Relaxed point defects in MnN2O6 (Pa-3)

Each is one defect in a periodic cell, named by the atoms that it adds and removes. Nearby atoms may have rearranged, and its site needn't be the most stable one. Unless it was free, the lattice is the bulk crystal's, which may come from another functional.

One O vacancy (Mn8N16O47), relaxed in r2SCAN+U:
71
Lattice="0 7.6637 7.6637 -7.6637 -7.6637 0 7.6637 0 7.6637" pbc="T T T"
Mn 0.02 0.014 0.043
Mn -3.838 -3.867 0.069
O -1.609 -1.429 0.452
O -3.396 -2.179 1.42
N -2.468 -1.344 1.354
O -5.277 -4.212 1.72
O -2.4 -0.422 2.194
O -4.233 -5.908 2.56
N -5.2 -5.114 2.581
N 1.346 -1.224 2.604
O -6.08 -5.223 3.458
O 2.11 -1.186 3.598
Mn 3.823 0.112 3.955
O -2.072 -6.27 4.229
O -1.67 -2.507 4.178
O -2.219 1.432 4.242
N -2.501 -2.541 5.113
N -1.366 1.342 5.15
N -1.269 -6.318 5.186
O -3.427 -1.703 5.157
O -0.355 -5.47 5.272
O -0.494 2.227 5.28
O 1.493 -3.461 5.414
O -6.286 -3.395 5.493
O -1.385 0.364 5.928
O -2.406 -3.413 6
N 2.763 1.134 5.976
O -1.379 -7.211 6.05
O 3.486 2.142 6.148
O 0.414 -1.756 6.189
N 1.352 -2.579 6.285
N -6.342 -2.471 6.332
O -7.257 -1.624 6.268
O 1.855 0.961 6.808
O 2.14 -2.515 7.25
O -5.482 -2.396 7.235
Mn 0.041 -0.069 7.554
Mn 3.79 3.785 7.597
O -2.168 2.388 8.044
O -1.703 -1.361 8.088
O 5.484 2.454 8.084
O -0.304 1.662 8.869
N -1.25 2.478 8.886
O -3.455 -2.195 9.049
N -2.566 -1.316 8.994
N 6.316 2.525 9.01
O 7.242 1.687 9.081
O 2.358 3.316 9.211
O 1.393 -0.447 9.253
O 1.423 7.323 9.391
O -1.279 3.388 9.741
O -2.539 -0.396 9.839
O 6.227 3.43 9.866
O 3.407 1.607 10.025
O 0.352 -2.141 10.108
N 1.288 -1.315 10.144
N 2.47 2.429 10.084
O 0.511 5.52 10.157
O 1.642 2.363 11.018
O 2.122 -1.36 11.074
Mn 3.82 -0.009 11.476
Mn 0.028 3.803 11.469
Mn 7.592 3.884 11.535
O 5.929 5.311 11.952
N 5.102 5.246 12.886
O 4.211 6.121 12.996
O 2.452 0.411 13.169
O 5.162 4.311 13.708
N 2.531 1.319 14.021
O 3.447 2.164 13.954
O 1.693 1.387 14.946
